Relaxed crystal structures

CoGeAs (P21/c), relaxed in r2SCAN:
{"group": "P2_1/c", "cell": {"a": 6.123, "b": 5.908, "c": 6.116, "beta": 125.31}, "sites": [["Co", "4e", 0.2566, 0.008, 0.2542], ["As", "4e", 0.3395, 0.3754, 0.1607], ["Ge", "4e", 0.1586, 0.6426, 0.3415]]}

CoAsTe (Pmn21), relaxed in r2SCAN:
{"group": "Pmn2_1", "cell": {"a": 3.726, "b": 4.959, "c": 5.984}, "sites": [["Co", "2a", 0, 0.7319, 0], ["Te", "2a", 0, 0.9601, 0.3737], ["As", "2a", 0, 0.5275, 0.64]]}

CoRhSi2 (P21), relaxed in r2SCAN:
{"group": "P2_1", "cell": {"a": 4.556, "b": 4.557, "c": 4.542, "beta": 90.58}, "sites": [["Co", "2a", 0.1447, 0.145, 0.8999], ["Rh", "2a", 0.3506, 0.8511, 0.3932], ["Si", "2a", 0.8519, 0.8375, 0.6033], ["Si", "2a", 0.6716, 0.1475, 0.0885]]}

CoAsTe (P21/c), relaxed in r2SCAN:
{"group": "P2_1/c", "cell": {"a": 6.22, "b": 5.977, "c": 6.2, "beta": 106.36}, "sites": [["Co", "4e", 0.2653, 0.0128, 0.255], ["As", "4e", 0.3685, 0.3637, 0.1347], ["Te", "4e", 0.1512, 0.6293, 0.3509]]}

CoAsTe (P212121), relaxed in r2SCAN:
{"group": "P2_12_12_1", "cell": {"a": 4.971, "b": 5.976, "c": 7.437}, "sites": [["Co", "4a", 0.2569, 0.0089, 0.875], ["As", "4a", 0.4821, 0.3606, 0.8752], ["Te", "4a", 0.0506, 0.6265, 0.875]]}

Co4Sb5As3 (P1), relaxed in r2SCAN:
{"group": "P1", "cell": {"a": 6.281, "b": 6.199, "c": 6.317, "alpha": 90.57, "beta": 116.69, "gamma": 89.46}, "sites": [["Co", "1a", 0.281, 0.993, 0.024], ["Co", "1a", 0.7368, 0.5093, 0.9899], ["Co", "1a", 0.742, 1.002, 0.4602], ["Co", "1a", 0.2501, 0.5079, 0.5263], ["Sb", "1a", 0.3503, 0.3561, 0.9177], ["As", "1a", 0.6535, 0.859, 0.0882], ["As", "1a", 0.851, 0.3635, 0.3842], ["As", "1a", 0.147, 0.8636, 0.6197], ["Sb", "1a", 0.6575, 0.6364, 0.5839], ["Sb", "1a", 0.3409, 0.1358, 0.4201], ["Sb", "1a", 0.1501, 0.6449, 0.1189], ["Sb", "1a", 0.849, 0.1336, 0.8912]]}

CoSbAs (Cc), relaxed in r2SCAN:
{"group": "Cc", "cell": {"a": 6.537, "b": 10.589, "c": 6.95, "beta": 118.12}, "sites": [["Co", "4a", 0.026, 0.8867, 0], ["Co", "4a", 0.4807, 0.887, 0.0009], ["As", "4a", 0.1841, 0.9686, 0.355], ["As", "4a", 0.6794, 0.9834, 0.3603], ["Sb", "4a", 0.8219, 0.7873, 0.6332], ["Sb", "4a", 0.3164, 0.773, 0.6311]]}

CoAsTe (P21/c), relaxed in PBEsol:
{"group": "P2_1/c", "cell": {"a": 6.159, "b": 5.921, "c": 6.145, "beta": 106.7}, "sites": [["Co", "4e", 0.2642, 0.013, 0.2548], ["As", "4e", 0.3688, 0.3599, 0.1339], ["Te", "4e", 0.1495, 0.6315, 0.3522]]}

CoAsTe (Pbca), relaxed in r2SCAN:
{"group": "Pbca", "cell": {"a": 5.985, "b": 6.1, "c": 11.955}, "sites": [["Co", "8c", 0.0102, 0.1714, 0.3793], ["Te", "8c", 0.1208, 0.0553, 0.1786], ["As", "8c", 0.3617, 0.3229, 0.4382]]}

CoAsTe (Pbca), relaxed in r2SCAN:
{"group": "Pbca", "cell": {"a": 5.981, "b": 6.147, "c": 23.921}, "sites": [["Co", "8c", 0.0114, 0.0317, 0.315], ["Co", "8c", 0.9881, 0.6812, 0.434], ["As", "8c", 0.3632, 0.1839, 0.3433], ["As", "8c", 0.6378, 0.5318, 0.4068], ["Te", "8c", 0.6219, 0.9154, 0.2859], ["Te", "8c", 0.3717, 0.8078, 0.4624]]}
